Relaxed crystal structures

NaCa2YO4 (I-42m), relaxed in r2SCAN:
{"group": "I-42m", "cell": {"a": 9.528, "c": 9.674}, "sites": [["Na", "8i", 0.1189, 0.1189, 0.1154], ["Y", "8i", 0.372, 0.372, 0.1312], ["Ca", "16j", 0.379, 0.1292, 0.3759], ["O", "8i", 0.1324, 0.1324, 0.8576], ["O", "8i", 0.1186, 0.1186, 0.3893], ["O", "16j", 0.3831, 0.1327, 0.1245]]}

Ca3YO3N (I-42m), relaxed in r2SCAN:
{"group": "I-42m", "cell": {"a": 9.676, "c": 9.723}, "sites": [["Ca", "8i", 0.1228, 0.1228, 0.1193], ["Y", "8i", 0.373, 0.373, 0.134], ["Ca", "16j", 0.3769, 0.1271, 0.3754], ["N", "8i", 0.1287, 0.1287, 0.8626], ["O", "8i", 0.1178, 0.1178, 0.3828], ["O", "16j", 0.3792, 0.1327, 0.1241]]}

CaO (Fm-3m), relaxed in r2SCAN:
{"group": "Fm-3m", "cell": {"a": 14.409}, "sites": [["Ca", "48h", 0, 0.1629, 0.1629], ["Ca", "24e", 0.3241, 0, 0], ["Ca", "32f", 0.3336, 0.3336, 0.3336], ["O", "24e", 0.1771, 0, 0], ["O", "32f", 0.1662, 0.1662, 0.1662], ["O", "48i", 0.5, 0.1639, 0.1639]]}

CaO (P4/mmm), relaxed in r2SCAN:
{"group": "P4/mmm", "cell": {"a": 10.247, "c": 4.743}, "sites": [["Ca", "4l", 0.3242, 0, 0], ["Ca", "4j", 0.3358, 0.3358, 0], ["Ca", "4k", 0.1779, 0.1779, 0.5], ["Ca", "4o", 0.1648, 0.5, 0.5], ["Ca", "1d", 0.5, 0.5, 0.5], ["O", "4j", 0.178, 0.178, 0], ["O", "4n", 0.166, 0.5, 0], ["O", "1c", 0.5, 0.5, 0], ["O", "4m", 0.3264, 0, 0.5], ["O", "4k", 0.3349, 0.3349, 0.5]]}

Ca13Cd4O17 (P4/mmm), relaxed in LAK:
{"group": "P4/mmm", "cell": {"a": 10.243, "c": 4.747}, "sites": [["Ca", "4l", 0.3201, 0, 0], ["Ca", "4j", 0.335, 0.335, 0], ["Cd", "4k", 0.1744, 0.1744, 0.5], ["Ca", "4o", 0.1664, 0.5, 0.5], ["Ca", "1d", 0.5, 0.5, 0.5], ["O", "4j", 0.1764, 0.1764, 0], ["O", "4n", 0.1656, 0.5, 0], ["O", "1c", 0.5, 0.5, 0], ["O", "4m", 0.3266, 0, 0.5], ["O", "4k", 0.3367, 0.3367, 0.5]]}

Ca13Cd4O17 (P4/mmm), relaxed in r2SCAN:
{"group": "P4/mmm", "cell": {"a": 10.172, "c": 4.713}, "sites": [["Ca", "4l", 0.319, 0, 0], ["Ca", "4j", 0.3346, 0.3346, 0], ["Cd", "4k", 0.1754, 0.1754, 0.5], ["Ca", "4o", 0.166, 0.5, 0.5], ["Ca", "1d", 0.5, 0.5, 0.5], ["O", "4j", 0.1761, 0.1761, 0], ["O", "4n", 0.1654, 0.5, 0], ["O", "1c", 0.5, 0.5, 0], ["O", "4m", 0.3252, 0, 0.5], ["O", "4k", 0.3366, 0.3366, 0.5]]}

Sr4Ca9Cd4O17 (P4/mmm), relaxed in r2SCAN:
{"group": "P4/mmm", "cell": {"a": 10.352, "c": 4.808}, "sites": [["Ca", "4l", 0.3162, 0, 0], ["Sr", "4j", 0.3316, 0.3316, 0], ["Cd", "4k", 0.1737, 0.1737, 0.5], ["Ca", "4o", 0.161, 0.5, 0.5], ["Ca", "1d", 0.5, 0.5, 0.5], ["O", "4j", 0.1683, 0.1683, 0], ["O", "4n", 0.1542, 0.5, 0], ["O", "1c", 0.5, 0.5, 0], ["O", "4m", 0.3231, 0, 0.5], ["O", "4k", 0.3359, 0.3359, 0.5]]}

SrCa3CdO5 (Immm), relaxed in r2SCAN:
{"group": "Immm", "cell": {"a": 10.338, "b": 24.084, "c": 4.821}, "sites": [["Ca", "4e", 0.3184, 0, 0], ["Ca", "4g", 0, 0.1318, 0], ["Sr", "8n", 0.3365, 0.1439, 0], ["Ca", "4g", 0, 0.2804, 0], ["Ca", "8n", 0.3333, 0.2875, 0], ["Ca", "4g", 0, 0.4305, 0], ["Cd", "8n", 0.3229, 0.4258, 0], ["O", "8n", 0.1723, 0.0733, 0], ["O", "4h", 0, 0.4338, 0.5], ["O", "8n", 0.1649, 0.2161, 0], ["O", "4h", 0, 0.2768, 0.5], ["O", "8n", 0.1602, 0.3571, 0], ["O", "4h", 0, 0.1352, 0.5], ["O", "4f", 0.177, 0.5, 0]]}

SrCa3CdO5 (R3m), relaxed in r2SCAN:
{"group": "R3m", "cell": {"a": 3.439, "c": 41.667}, "sites": [["Sr", "3a", 0, 0, 0], ["Cd", "3a", 0, 0, 0.4011], ["Ca", "3a", 0, 0, 0.798], ["Ca", "3a", 0, 0, 0.1973], ["Ca", "3a", 0, 0, 0.5965], ["O", "3a", 0, 0, 0.7026], ["O", "3a", 0, 0, 0.0999], ["O", "3a", 0, 0, 0.4978], ["O", "3a", 0, 0, 0.897], ["O", "3a", 0, 0, 0.2962]]}

SrCa3CdO5 (Cm), relaxed in r2SCAN:
{"group": "Cm", "cell": {"a": 11.328, "b": 3.429, "c": 8.404, "beta": 119.12}, "sites": [["Sr", "2a", 0, 0, 0], ["Cd", "2a", 0.7996, 0, 0.2025], ["Ca", "2a", 0.5965, 0, 0.4027], ["Ca", "2a", 0.3953, 0, 0.5902], ["Ca", "2a", 0.1972, 0, 0.7979], ["O", "2a", 0.392, 0, 0.106], ["O", "2a", 0.2002, 0, 0.3067], ["O", "2a", 0, 0, 0.5011], ["O", "2a", 0.7936, 0, 0.6902], ["O", "2a", 0.5991, 0, 0.8865]]}
